Relaxed point defects in YMgNaGe2Se6 (P312)

Each is one defect in a periodic cell, named by the atoms that it adds and removes. Nearby atoms may have rearranged, and its site needn't be the most stable one. Unless it was free, the lattice is the bulk crystal's, which may come from another functional.

Se in place of one Mg atom (Ge10Mg4Na5Se31Y5, charge -1, atomic moments summing to 0.7 μB), relaxed in r2SCAN+rVV10:
55
Lattice="-3.3656 -5.8294 7.4853 -10.0968 5.8294 0 -10.0968 -5.8294 -7.4853" pbc="T T T"
Se -18.093 -0.306 -5.868
Se -11.288 -3.897 -5.527
Se -14.6 -2.034 -5.545
Ge -10.131 -5.901 -4.988
Ge -13.374 -0.118 -4.957
Se -15.919 2.285 -4.298
Y -16.881 -1.817 -3.779
Y -13.526 -7.786 -3.673
Mg -13.477 -3.91 -3.732
Y -9.988 -2.052 -3.718
Ge -10.087 -5.831 -2.595
Ge -13.486 -0.043 -2.553
Ge -16.862 -5.831 -2.544
Ge -6.705 0.035 -2.445
Se -12.392 -5.789 -1.98
Se -19.161 -5.741 -1.98
Se -15.704 -3.852 -1.988
Se -19.114 -2.026 -1.982
Se -12.296 -2.031 -2.049
Se -9.03 0.037 -1.967
Se -12.309 1.924 -2.004
Se -12.303 -9.704 -1.944
Se -15.78 -7.84 -1.911
Se -8.941 -3.915 -1.923
Se -15.655 -0.211 -1.755
Se -5.406 -1.581 -1.429
Na -6.676 -3.862 -0.131
Na -13.469 -3.828 -0.007
Na -3.448 1.841 0.001
Na -10.113 1.996 0.006
Na -20.303 -3.948 0.075
Se -17.607 -3.899 1.536
Se -11.278 -7.637 1.765
Se -11.23 0.07 1.94
Se -14.457 -5.877 1.965
Se -7.805 -5.764 1.977
Se -4.618 -3.875 2.017
Se -11.288 -3.848 2.022
Se -14.627 -2.01 2.039
Se -7.859 -2.022 1.966
Se -4.461 0.033 2.046
Se -7.904 1.956 1.973
Se -11.344 3.775 2.008
Ge -10.072 -5.792 2.623
Ge -13.511 -0.002 2.58
Ge -6.769 -0.021 2.568
Mg -13.475 -3.894 3.748
Y -10.13 -1.875 3.714
Mg -10.133 1.97 3.729
Mg -6.779 -3.891 3.773
Y -17.006 -1.978 3.808
Ge -13.491 -0.003 4.953
Se -5.673 -5.823 5.545
Se -8.964 -3.736 5.478
Se -12.377 -2.016 5.497

Se in place of one Mg atom (Ge10Mg4Na5Se31Y5, charge -3, atomic moments summing to 0.6 μB), loosely relaxed in r2SCAN+rVV10:
55
Lattice="-3.3656 -5.8294 7.4853 -10.0968 5.8294 0 -10.0968 -5.8294 -7.4853" pbc="T T T"
Se -18.305 -0.397 -6.018
Se -11.364 -3.902 -5.537
Se -14.673 -1.955 -5.421
Ge -10.248 -5.93 -4.934
Ge -13.333 -0.077 -4.903
Se -15.941 1.793 -4.194
Y -9.822 -2.147 -3.87
Mg -20.222 -3.799 -3.75
Mg -13.545 -3.846 -3.704
Y -13.585 -7.755 -3.609
Y -16.886 -1.174 -3.637
Se -8.141 -4.18 -2.653
Ge -10.12 -5.769 -2.507
Ge -16.896 -5.724 -2.534
Ge -13.36 -0.09 -2.474
Se -12.09 -2.107 -2.1
Se -19.209 -5.705 -1.966
Se -12.549 -5.743 -1.983
Se -15.77 -3.707 -2.015
Se -19.136 -2.015 -2.007
Se -9.029 -0.041 -1.978
Se -12.239 1.936 -1.956
Se -12.327 -9.689 -1.899
Se -15.884 -7.807 -1.922
Se -5.385 -1.573 -1.459
Se -15.321 -0.474 -1.298
Na -6.629 -3.905 -0.187
Na -13.582 -3.779 -0.008
Na -3.537 1.871 0.006
Na -10.013 2.059 0.055
Na -20.206 -3.968 0.315
Se -17.383 -3.95 1.439
Se -11.401 -7.495 1.465
Se -11.267 0.1 1.944
Se -14.405 -5.949 2.03
Se -7.842 -5.822 1.991
Se -11.281 -3.806 2.035
Se -7.886 -1.958 1.951
Se -7.883 2.122 2.05
Se -11.467 3.749 2.024
Se -4.68 -3.865 2.061
Se -14.656 -2.025 2.121
Se -4.509 0.066 2.068
Ge -10.153 -5.86 2.525
Ge -13.55 0.007 2.611
Ge -6.824 0.083 2.577
Y -10.135 -1.832 3.701
Mg -13.469 -3.938 3.754
Mg -6.826 -3.927 3.763
Y -17.133 -2.174 3.785
Ge -10.093 -5.851 4.953
Ge -13.529 0.02 4.982
Se -9.012 -3.768 5.411
Se -5.729 -5.875 5.523
Se -12.38 -2.005 5.467

Se in place of one Ge atom (Ge9Mg5Na5Se31Y5, charge +2), loosely relaxed in r2SCAN+rVV10:
55
Lattice="-3.3656 -5.8294 7.4853 -10.0968 5.8294 0 -10.0968 -5.8294 -7.4853" pbc="T T T"
Se -14.574 -2.023 -5.565
Se -11.266 -3.858 -5.541
Se -17.9 0.083 -5.496
Ge -13.476 -0.012 -4.961
Se -10.108 -5.828 -4.887
Mg -13.539 -3.853 -3.727
Mg -6.669 -3.819 -3.694
Y -16.754 -1.99 -3.723
Y -10.081 -1.84 -3.729
Ge -13.46 0.002 -2.579
Ge -16.856 -5.841 -2.528
Ge -10.101 -5.805 -2.322
Se -12.282 -9.706 -1.973
Se -12.388 -5.772 -1.995
Se -8.919 -3.849 -1.996
Se -19.094 -1.985 -2.028
Se -12.367 -2.018 -2.016
Se -5.598 -1.992 -1.959
Se -15.748 0.047 -1.982
Se -8.994 0.048 -1.962
Se -12.265 1.95 -2.012
Se -15.755 -7.842 -1.919
Se -19.144 -5.788 -1.945
Se -15.663 -3.882 -1.925
Na -6.686 -3.878 0.007
Na -20.222 -3.817 -0.037
Na -13.454 -3.833 0.008
Na -3.447 1.848 -0.044
Na -10.043 1.941 -0.047
Se -14.563 -5.841 1.893
Se -7.799 -5.789 1.929
Se -18.075 -3.909 1.934
Se -4.495 -3.846 1.936
Se -11.166 0.087 1.925
Se -11.196 -7.839 1.995
Se -11.284 -3.876 1.953
Se -14.564 -2.006 1.954
Se -7.823 -1.999 1.952
Se -4.433 0.052 2.03
Se -7.926 1.966 2.007
Se -11.228 3.799 1.988
Ge -10.079 -5.819 2.546
Ge -13.448 0.001 2.534
Ge -6.739 -0.004 2.578
Mg -13.446 -3.862 3.727
Mg -6.753 -3.893 3.722
Y -16.823 -1.945 3.707
Y -10.092 -1.942 3.71
Y -3.463 -1.985 3.806
Mg -10.098 1.859 3.764
Ge -10.071 -5.823 4.922
Ge -13.456 -0.013 4.913
Se -5.648 -5.794 5.48
Se -8.915 -3.851 5.489
Se -12.34 -2.002 5.503

Se in place of one Ge atom (Ge9Mg5Na5Se31Y5, charge -2), loosely relaxed in r2SCAN+rVV10:
55
Lattice="-3.3656 -5.8294 7.4853 -10.0968 5.8294 0 -10.0968 -5.8294 -7.4853" pbc="T T T"
Se -10.107 -5.86 -5.554
Se -11.43 -3.683 -5.476
Se -14.564 -2.005 -5.481
Se -17.626 0.094 -5.5
Ge -13.444 -0.01 -4.9
Y -13.453 -7.752 -3.729
Mg -13.486 -3.911 -3.711
Mg -6.696 -3.854 -3.717
Y -10.047 -1.976 -3.697
Y -16.888 -1.936 -3.723
Ge -10.092 -5.768 -2.787
Ge -16.829 -5.839 -2.588
Ge -13.451 -0.024 -2.521
Se -12.579 -5.796 -2.057
Se -19.085 -2.167 -2.102
Se -15.785 -7.884 -2.027
Se -19.119 -5.857 -1.998
Se -15.665 -3.874 -1.984
Se -8.708 -3.627 -2.015
Se -9.039 0.129 -1.997
Se -12.285 1.967 -1.969
Se -12.274 -9.7 -1.928
Se -12.333 -2.002 -1.911
Se -5.528 -1.945 -1.946
Se -15.726 0.028 -1.923
Na -16.864 -9.665 0.004
Na -13.475 -3.958 -0.039
Na -20.073 -3.889 -0.036
Na -6.716 -3.87 -0.022
Na -10.11 1.917 -0.011
Se -11.186 -7.832 1.911
Se -11.284 -3.875 1.949
Se -7.869 -2.003 1.939
Se -4.46 0.022 1.902
Se -7.903 1.95 1.907
Se -11.366 3.545 1.927
Se -14.525 -5.758 2.002
Se -7.813 -5.773 1.981
Se -4.607 -3.887 1.981
Se -17.95 -3.846 2.003
Se -14.558 -1.999 1.968
Se -11.19 -0.012 1.96
Ge -6.732 -0.001 2.513
Ge -10.112 -5.845 2.55
Ge -13.478 0.016 2.568
Mg -13.472 -3.871 3.727
Mg -6.766 -3.88 3.727
Y -10.109 -1.963 3.726
Mg -10.111 1.923 3.718
Y -16.796 -1.917 3.753
Ge -10.106 -5.836 4.936
Ge -13.462 0.03 4.952
Se -5.658 -5.774 5.542
Se -8.925 -3.864 5.496
Se -12.374 -2.003 5.495

Se in place of one Ge atom (Ge9Mg5Na5Se31Y5, charge -4), loosely relaxed in r2SCAN+rVV10:
55
Lattice="-3.3656 -5.8294 7.4853 -10.0968 5.8294 0 -10.0968 -5.8294 -7.4853" pbc="T T T"
Se -14.618 -1.922 -5.571
Se -11.915 -3.509 -5.54
Se -17.462 0.014 -5.499
Se -9.814 -4.816 -5.331
Ge -13.427 0.031 -4.946
Y -10.093 -2.183 -3.968
Mg -6.669 -3.948 -3.798
Y -16.836 -1.949 -3.808
Mg -13.622 -3.866 -3.683
Ge -10.065 -5.701 -3.048
Ge -13.435 -0.021 -2.554
Ge -16.832 -5.906 -2.543
Se -12.291 -5.66 -2.219
Se -19.11 -1.834 -2.223
Se -9.084 -0.145 -2.08
Se -12.119 -9.479 -1.984
Se -19.113 -5.791 -1.96
Se -8.84 -3.907 -2.046
Se -5.684 -2.086 -2.044
Se -12.33 -2.015 -1.992
Se -15.702 -7.865 -1.949
Se -15.693 -3.89 -1.948
Se -15.705 -0.032 -1.929
Se -12.288 1.935 -1.926
Na -20.072 -3.856 -0.06
Na -3.625 1.886 -0.105
Na -6.616 -3.916 0.042
Na -13.485 -3.778 0.024
Na -10.193 1.887 0.094
Se -11.166 -7.867 1.845
Se -7.797 -5.828 1.914
Se -11.247 -3.89 1.891
Se -17.872 -3.794 1.934
Se -7.912 1.895 1.95
Se -14.492 -5.734 1.976
Se -7.874 -2.08 1.992
Se -4.509 0.043 1.968
Se -11.186 3.752 2.023
Se -4.586 -4.012 2.197
Se -14.487 -1.983 2.21
Se -11.278 -0.023 2.164
Ge -10.087 -5.86 2.45
Ge -6.767 -0.069 2.56
Ge -13.463 -0.023 3.297
Y -3.212 -2.002 3.616
Mg -10.198 1.98 3.65
Mg -13.45 -3.94 3.767
Mg -6.733 -3.928 3.764
Y -10.169 -1.963 3.783
Y -16.769 -1.915 3.793
Ge -10.17 -5.918 4.834
Se -8.991 -3.958 5.438
Se -5.918 -5.781 5.493
Se -12.259 -2.332 5.479
Ge -13.447 -0.032 5.928

Se in place of one Ge atom (Ge9Mg5Na5Se31Y5, charge -6), loosely relaxed in r2SCAN+rVV10:
55
Lattice="-3.3656 -5.8294 7.4853 -10.0968 5.8294 0 -10.0968 -5.8294 -7.4853" pbc="T T T"
Se -9.863 -4.474 -5.636
Se -11.991 -3.312 -5.566
Se -14.72 -1.959 -5.265
Se -17.602 -0.095 -5.211
Ge -13.491 -0.015 -4.735
Y -13.317 -7.753 -3.784
Y -10.095 -2.27 -3.802
Mg -6.743 -3.956 -3.633
Mg -13.576 -3.927 -3.595
Mg -20.2 -3.849 -3.634
Ge -9.93 -6.051 -3.468
Y -16.973 -1.932 -3.341
Ge -16.816 -5.93 -2.443
Ge -13.421 -0.028 -2.343
Se -12.296 -5.717 -2.208
Se -12.333 -9.817 -2.108
Se -8.797 -3.9 -2.016
Se -5.557 -1.977 -1.981
Se -9.045 -0.004 -2.022
Se -15.678 -7.908 -1.917
Se -19.074 -6.029 -1.789
Se -15.637 -3.977 -1.797
Se -19.114 -2.331 -1.76
Se -12.316 -2.035 -1.807
Se -12.272 1.985 -1.831
Se -15.679 0.032 -1.665
Na -3.584 1.852 -0.107
Na -13.401 -4.173 0.022
Na -6.796 -3.713 0.008
Na -20.392 -4.141 0.076
Na -10.019 2.112 0.127
Ge -13.441 0.036 1.605
Se -11.201 -7.83 1.903
Se -7.763 -5.758 1.959
Se -11.26 -3.867 1.956
Se -14.64 -2.259 2.033
Se -4.496 0.095 2.015
Se -18.032 -3.898 2.093
Se -4.712 -3.648 2.053
Se -7.872 -2.002 2.05
Se -10.86 0.088 2.088
Se -7.8 2.017 2.11
Se -14.542 -5.789 2.185
Se -11.086 3.821 2.205
Ge -10.069 -5.852 2.475
Ge -6.747 -0.007 2.654
Y -16.751 -1.949 3.71
Y -10.152 -1.91 3.747
Mg -13.478 -3.913 3.795
Mg -6.71 -3.862 3.751
Ge -13.47 0.034 4.228
Ge -10.133 -5.879 4.859
Se -5.6 -5.761 5.316
Se -12.449 -1.959 5.325
Se -8.98 -3.902 5.469

Se in place of one Ge atom (Ge9Mg5Na5Se31Y5, charge +1, atomic moments summing to 0.7 μB), relaxed in r2SCAN+rVV10:
55
Lattice="-3.3656 -5.8294 7.4853 -10.0968 5.8294 0 -10.0968 -5.8294 -7.4853" pbc="T T T"
Se -11.412 -3.739 -5.463
Se -14.544 -2.008 -5.53
Se -17.715 0.095 -5.463
Se -10.101 -5.832 -5.18
Ge -13.456 0.006 -4.922
Mg -13.518 -3.863 -3.694
Mg -6.676 -3.84 -3.709
Y -16.758 -1.98 -3.721
Y -10.09 -1.854 -3.738
Ge -10.098 -5.816 -2.657
Ge -16.845 -5.839 -2.531
Ge -13.454 0.008 -2.537
Se -12.352 -5.776 -2.07
Se -8.925 -3.887 -2.092
Se -19.11 -1.969 -2.097
Se -12.344 -1.99 -1.957
Se -5.615 -1.999 -1.959
Se -12.269 1.969 -1.981
Se -12.297 -9.713 -1.933
Se -15.752 -7.842 -1.92
Se -19.134 -5.79 -1.941
Se -15.655 -3.884 -1.91
Se -15.735 0.041 -1.947
Se -9.002 0.049 -1.95
Na -13.426 -3.862 0.001
Na -6.744 -3.885 -0.01
Na -20.183 -3.818 -0.029
Na -10.072 1.935 -0.016
Na -3.425 1.883 -0.014
Se -14.543 -5.767 1.943
Se -11.201 -7.831 1.976
Se -7.807 -5.785 1.954
Se -18.017 -3.877 1.952
Se -11.281 -3.866 1.972
Se -4.562 -3.876 1.959
Se -14.565 -2.006 1.967
Se -7.836 -2.005 1.972
Se -4.446 0.049 2.019
Se -11.179 0.051 1.951
Se -7.915 1.96 1.997
Se -11.276 3.644 2.035
Ge -10.092 -5.823 2.548
Ge -13.466 0 2.554
Ge -6.739 -0.004 2.574
Mg -13.458 -3.865 3.744
Mg -6.75 -3.893 3.744
Y -16.82 -1.936 3.733
Y -10.096 -1.945 3.738
Y -3.45 -1.99 3.786
Mg -10.097 1.875 3.777
Ge -10.086 -5.826 4.925
Ge -13.464 -0.008 4.935
Se -5.656 -5.792 5.515
Se -8.915 -3.863 5.504
Se -12.352 -2.005 5.518

Se in place of one Ge atom (Ge9Mg5Na5Se31Y5, charge -1, atomic moments summing to 0.7 μB), relaxed in r2SCAN+rVV10:
55
Lattice="-3.3656 -5.8294 7.4853 -10.0968 5.8294 0 -10.0968 -5.8294 -7.4853" pbc="T T T"
Se -10.083 -5.822 -5.576
Se -11.442 -3.671 -5.482
Se -14.553 -1.995 -5.495
Se -17.619 0.072 -5.512
Ge -13.443 0.007 -4.906
Mg -13.48 -3.883 -3.714
Mg -6.696 -3.88 -3.74
Y -10.081 -1.951 -3.736
Y -16.836 -1.94 -3.735
Ge -10.103 -5.831 -2.891
Ge -16.831 -5.839 -2.58
Ge -13.452 -0.006 -2.526
Se -12.432 -5.77 -2.079
Se -8.853 -3.852 -2.096
Se -19.101 -2.053 -2.096
Se -15.759 -7.86 -1.991
Se -19.119 -5.817 -1.981
Se -15.651 -3.882 -1.968
Se -5.603 -1.991 -1.965
Se -9.029 0.077 -1.973
Se -12.278 1.972 -1.963
Se -12.286 -9.704 -1.924
Se -12.335 -1.988 -1.923
Se -15.729 0.037 -1.928
Na -16.861 -9.691 -0.002
Na -20.102 -3.857 -0.029
Na -13.452 -3.923 -0.026
Na -6.781 -3.881 -0.027
Na -10.106 1.924 0.001
Se -11.198 -7.836 1.934
Se -4.451 0.035 1.939
Se -7.907 1.956 1.939
Se -7.813 -5.781 1.978
Se -14.523 -5.743 1.992
Se -11.281 -3.871 1.965
Se -4.606 -3.886 1.973
Se -17.956 -3.841 1.986
Se -14.564 -2.001 1.975
Se -7.86 -2.004 1.961
Se -11.186 0.004 1.972
Se -11.32 3.589 1.991
Ge -10.108 -5.841 2.545
Ge -6.731 0.002 2.524
Ge -13.478 0.012 2.563
Mg -13.469 -3.871 3.744
Mg -6.753 -3.885 3.739
Y -10.105 -1.954 3.741
Y -3.373 -1.943 3.748
Mg -10.104 1.918 3.745
Y -16.809 -1.925 3.757
Ge -10.107 -5.836 4.926
Ge -13.461 0.015 4.946
Se -5.655 -5.777 5.537
Se -8.922 -3.875 5.505
Se -12.364 -2.003 5.512

Se in place of one Ge atom (Ge9Mg5Na5Se31Y5, charge -3, atomic moments summing to 0.6 μB), loosely relaxed in r2SCAN+rVV10:
55
Lattice="-3.3656 -5.8294 7.4853 -10.0968 5.8294 0 -10.0968 -5.8294 -7.4853" pbc="T T T"
Se -14.616 -1.919 -5.55
Se -11.911 -3.507 -5.502
Se -17.454 0.015 -5.476
Se -9.812 -4.825 -5.324
Ge -13.418 0.024 -4.925
Y -10.094 -2.182 -3.937
Mg -6.656 -3.958 -3.766
Y -16.834 -1.947 -3.786
Mg -13.619 -3.866 -3.653
Ge -10.06 -5.706 -3.045
Ge -16.83 -5.896 -2.551
Ge -13.43 -0.034 -2.536
Se -12.285 -5.691 -2.203
Se -19.143 -1.862 -2.216
Se -15.709 -7.871 -1.961
Se -19.121 -5.786 -1.975
Se -8.844 -3.914 -2.026
Se -5.671 -2.063 -1.994
Se -12.319 -2.018 -1.954
Se -9.09 -0.102 -2.037
Se -12.165 -9.567 -1.921
Se -15.692 -3.899 -1.927
Se -15.697 -0.029 -1.907
Se -12.285 1.941 -1.924
Na -3.611 1.926 -0.065
Na -20.034 -3.868 -0.025
Na -6.691 -3.94 0.022
Na -13.452 -3.844 0.007
Na -10.199 1.913 0.094
Se -11.157 -7.871 1.876
Se -11.263 -3.887 1.948
Se -7.801 -5.81 1.982
Se -14.485 -5.734 2
Se -17.857 -3.789 1.973
Se -7.877 -2.076 2.006
Se -4.499 0.025 1.967
Se -7.913 1.895 1.952
Se -4.607 -3.981 2.104
Se -14.522 -2.003 2.127
Se -11.243 -0.05 2.071
Se -11.208 3.72 2.063
Ge -10.101 -5.863 2.501
Ge -6.759 -0.063 2.555
Ge -13.468 -0.02 2.934
Y -3.225 -1.99 3.631
Mg -10.177 1.968 3.662
Mg -13.458 -3.939 3.785
Mg -6.738 -3.914 3.781
Y -10.147 -1.969 3.793
Y -16.788 -1.915 3.826
Ge -10.176 -5.908 4.881
Ge -13.446 -0.008 5.395
Se -8.991 -3.945 5.482
Se -12.3 -2.216 5.529
Se -5.827 -5.766 5.557

Se in place of one Ge atom (Ge9Mg5Na5Se31Y5, charge -5, atomic moments summing to 0.7 μB), loosely relaxed in r2SCAN+rVV10:
55
Lattice="-3.3656 -5.8294 7.4853 -10.0968 5.8294 0 -10.0968 -5.8294 -7.4853" pbc="T T T"
Se -9.903 -4.508 -5.566
Se -11.995 -3.324 -5.549
Se -14.694 -1.947 -5.308
Se -17.619 -0.107 -5.206
Ge -13.479 0 -4.747
Y -13.35 -7.787 -3.773
Y -10.11 -2.244 -3.799
Mg -6.724 -3.97 -3.646
Mg -20.198 -3.887 -3.639
Mg -13.598 -3.9 -3.58
Ge -9.991 -6.045 -3.457
Y -16.894 -1.938 -3.397
Ge -16.816 -5.923 -2.444
Ge -13.411 -0.016 -2.351
Se -12.251 -5.706 -2.243
Se -12.326 -9.822 -2.088
Se -8.838 -4.015 -2.072
Se -5.589 -1.999 -1.978
Se -9.042 -0.031 -2.006
Se -15.685 -7.899 -1.894
Se -19.173 -2.132 -1.888
Se -19.086 -5.938 -1.811
Se -15.644 -3.971 -1.77
Se -12.319 -2.032 -1.816
Se -12.266 1.987 -1.82
Se -15.67 0.025 -1.682
Na -3.558 1.797 -0.119
Na -13.389 -4.143 0.036
Na -6.818 -3.752 0.005
Na -20.368 -4.087 0.075
Na -10.007 2.108 0.132
Ge -13.441 0.022 1.604
Se -11.199 -7.833 1.923
Se -7.771 -5.777 1.955
Se -11.258 -3.873 1.962
Se -4.701 -3.652 2.04
Se -14.646 -2.258 2.048
Se -4.485 0.101 2.045
Se -18.036 -3.895 2.076
Se -7.863 -2.011 2.056
Se -10.864 0.086 2.082
Se -7.798 2.009 2.115
Se -14.533 -5.786 2.172
Se -11.051 3.851 2.27
Ge -10.07 -5.85 2.489
Ge -6.744 -0.014 2.653
Mg -6.704 -3.873 3.749
Y -16.757 -1.954 3.725
Mg -13.479 -3.916 3.805
Y -10.15 -1.911 3.752
Ge -13.463 0.017 4.235
Ge -10.134 -5.882 4.871
Se -5.595 -5.765 5.315
Se -12.442 -1.967 5.337
Se -8.971 -3.908 5.473

One interstitial Na atom (Ge20Mg10Na11Se60Y10, charge +1), relaxed in r2SCAN+rVV10:
111
Lattice="10.0968 -5.8294 -7.4853 6.7312 11.6588 -7.4853 13.4624 0 7.4853" pbc="T T T"
Se 15.704 3.833 -13.013
Se 19.108 5.871 -12.994
Ge 16.814 5.83 -12.416
Mg 16.803 1.98 -11.244
Y 13.444 3.9 -11.231
Mg 13.453 7.774 -11.224
Ge 13.462 0.024 -10.037
Ge 16.812 5.836 -10.04
Ge 23.547 5.826 -10.038
Se 11.196 3.826 -9.454
Se 17.931 3.834 -9.465
Se 21.26 5.883 -9.46
Se 11.275 7.795 -9.451
Se 14.649 1.973 -9.449
Se 14.528 5.872 -9.45
Se 17.99 7.797 -9.447
Na 16.822 -1.941 -7.486
Na 10.104 1.944 -7.495
Na 23.559 1.946 -7.486
Na 16.818 2.037 -7.488
Na 13.46 7.772 -7.488
Na 20.175 7.755 -7.471
Se 8.908 -3.866 -5.518
Se 15.632 -3.857 -5.494
Se 12.349 -2.015 -5.526
Se 19.075 -2.017 -5.497
Se 15.763 0.047 -5.499
Se 22.468 0.044 -5.529
Se 9.021 0.062 -5.509
Se 12.298 1.964 -5.532
Se 18.995 1.973 -5.524
Se 25.734 1.961 -5.513
Se 9.014 3.822 -5.527
Se 15.715 3.834 -5.504
Se 22.448 3.821 -5.518
Se 5.638 5.905 -5.534
Se 12.377 5.878 -5.51
Se 19.108 5.87 -5.513
Se 25.84 5.878 -5.52
Se 8.899 7.791 -5.507
Se 15.635 7.796 -5.515
Se 22.368 7.788 -5.521
Se 12.351 9.663 -5.527
Ge 6.733 -0.004 -4.929
Ge 13.444 -0.011 -4.941
Ge 20.184 0.023 -4.941
Ge 10.092 5.839 -4.927
Ge 16.823 5.841 -4.923
Ge 23.551 5.828 -4.932
Mg 10.13 1.946 -3.76
Y 6.724 3.89 -3.843
Mg 13.421 -3.887 -3.727
Y 10.077 -1.947 -3.747
Y 23.55 -1.934 -3.745
Mg 23.554 1.948 -3.742
Mg 16.844 1.983 -3.726
Y 13.461 3.898 -3.737
Y 20.196 3.899 -3.737
Mg 13.459 7.777 -3.74
Mg 20.189 7.773 -3.74
Y 10.095 9.717 -3.743
Y 16.825 9.707 -3.74
Y 16.822 -1.942 -3.643
Ge 13.461 0.005 -2.562
Ge 20.198 0.001 -2.562
Ge 23.556 5.834 -2.555
Ge 6.704 -0.005 -2.55
Ge 10.108 5.825 -2.548
Ge 16.824 5.837 -2.546
Se 18.023 -3.888 -1.954
Se 7.832 -1.989 -1.957
Se 14.535 -2.01 -1.953
Se 21.286 -2.011 -1.98
Se 4.423 0.047 -1.963
Se 11.173 0.041 -1.985
Se 24.641 0.039 -1.962
Se 17.912 0.071 -1.959
Se 7.919 1.974 -1.988
Se 14.645 1.959 -1.979
Se 21.373 1.959 -1.969
Se 4.475 3.816 -1.989
Se 11.194 3.813 -1.96
Se 17.938 3.836 -1.955
Se 7.788 5.878 -1.991
Se 14.533 5.876 -1.963
Se 21.27 5.875 -1.963
Se 11.266 7.791 -1.956
Se 18.004 7.796 -1.961
Se 14.56 9.658 -1.97
Se 21.304 9.662 -1.969
Na 20.199 -3.892 0.007
Na 3.289 1.904 -0.005
Na 10.168 1.898 0.005
Na 16.81 1.954 -0.002
Na 20.2 7.792 -0.015
Se 12.343 -2.006 1.965
Se 19.087 -2.001 1.968
Se 15.745 0.033 1.957
Se 9.025 0.05 1.964
Se 18.991 1.94 1.955
Se 12.282 1.96 1.978
Se 15.723 3.82 1.981
Ge 6.742 -0.009 2.553
Ge 13.458 -0.01 2.553
Ge 16.815 5.832 2.555
Y 16.819 -1.956 3.736
Mg 16.804 1.911 3.727
Mg 10.112 1.911 3.757
Ge 13.454 -0.004 4.929
Se 11.169 0.032 5.525
Se 14.634 1.964 5.506

Y in place of one Mg atom (Ge20Mg9Na10Se60Y11, charge +1), relaxed in r2SCAN+rVV10:
110
Lattice="10.0968 -5.8294 -7.4853 6.7312 11.6588 -7.4853 13.4624 0 7.4853" pbc="T T T"
Se 15.702 3.812 -13.013
Se 19.09 5.802 -13.035
Ge 16.782 5.812 -12.419
Y 13.436 3.874 -11.229
Mg 13.436 7.764 -11.226
Ge 13.457 0.002 -10.04
Ge 16.792 5.799 -10.041
Ge 23.598 5.814 -10.044
Se 14.641 1.962 -9.452
Se 11.196 3.833 -9.452
Se 17.936 3.826 -9.45
Se 21.289 5.799 -9.426
Se 14.521 5.861 -9.445
Se 11.272 7.795 -9.449
Se 17.934 7.803 -9.423
Na 16.823 1.94 -7.483
Na 10.102 1.956 -7.5
Na 13.45 7.755 -7.477
Na 20.197 7.771 -7.453
Se 15.715 -3.849 -5.554
Se 12.296 -1.951 -5.552
Se 8.916 -3.868 -5.52
Se 19.113 -1.998 -5.53
Se 15.746 0.039 -5.525
Se 22.492 0.048 -5.523
Se 8.998 0.065 -5.53
Se 12.277 1.982 -5.525
Se 19.009 1.965 -5.522
Se 25.741 1.957 -5.521
Se 8.981 3.813 -5.523
Se 15.717 3.826 -5.522
Se 22.453 3.825 -5.522
Se 5.65 5.869 -5.519
Se 12.378 5.876 -5.519
Se 19.112 5.874 -5.521
Se 25.846 5.873 -5.518
Se 8.896 7.764 -5.527
Se 15.641 7.794 -5.52
Se 22.378 7.793 -5.52
Se 12.345 9.659 -5.525
Ge 6.705 0.005 -4.931
Ge 13.465 0.041 -4.937
Ge 20.21 0.018 -4.935
Ge 10.091 5.807 -4.931
Ge 16.824 5.832 -4.934
Ge 23.556 5.829 -4.933
Y 13.459 -3.885 -3.745
Y 10 -1.895 -3.741
Y 16.912 -1.889 -3.746
Y 23.557 -1.939 -3.744
Mg 23.559 1.946 -3.744
Mg 10.09 1.957 -3.745
Mg 16.834 1.967 -3.746
Y 6.719 3.885 -3.743
Y 13.466 3.908 -3.744
Y 20.196 3.892 -3.747
Mg 6.708 7.757 -3.742
Mg 13.474 7.764 -3.745
Mg 20.193 7.773 -3.743
Y 10.09 9.614 -3.745
Y 16.846 9.707 -3.746
Ge 6.709 0.015 -2.552
Ge 13.453 0.041 -2.56
Ge 20.216 0.01 -2.557
Ge 10.086 5.808 -2.552
Ge 16.828 5.831 -2.557
Ge 23.55 5.836 -2.557
Se 17.999 -3.866 -1.967
Se 7.802 -2.003 -1.952
Se 21.297 -2.005 -1.966
Se 4.426 0.045 -1.964
Se 11.173 0.034 -1.967
Se 24.632 0.045 -1.967
Se 17.922 0.067 -1.963
Se 7.913 1.961 -1.965
Se 14.644 1.98 -1.964
Se 21.383 1.972 -1.967
Se 4.469 3.828 -1.967
Se 11.207 3.815 -1.972
Se 17.935 3.829 -1.97
Se 7.801 5.869 -1.964
Se 14.54 5.878 -1.965
Se 21.264 5.873 -1.971
Se 11.287 7.764 -1.96
Se 18.008 7.79 -1.968
Se 14.585 9.644 -1.964
Se 21.293 9.655 -1.964
Se 14.62 -1.951 -1.938
Na 20.19 -3.888 -0.001
Na 3.356 1.95 -0.038
Na 10.106 1.949 -0.008
Na 16.83 1.956 0.002
Na 13.469 7.771 0.007
Na 20.18 7.761 -0.008
Se 12.358 -2.002 1.961
Se 19.083 -2.009 1.969
Se 9.035 0.038 1.957
Se 15.747 0.047 1.966
Se 12.278 1.963 1.964
Se 19 1.967 1.967
Se 15.716 3.823 1.967
Ge 6.76 -0.029 2.549
Ge 13.46 0.004 2.556
Ge 16.823 5.824 2.554
Y 16.814 -1.941 3.742
Mg 10.115 1.94 3.742
Mg 16.818 1.947 3.742
Ge 13.458 0.001 4.933
Se 11.167 0.043 5.515
Se 14.635 1.965 5.521
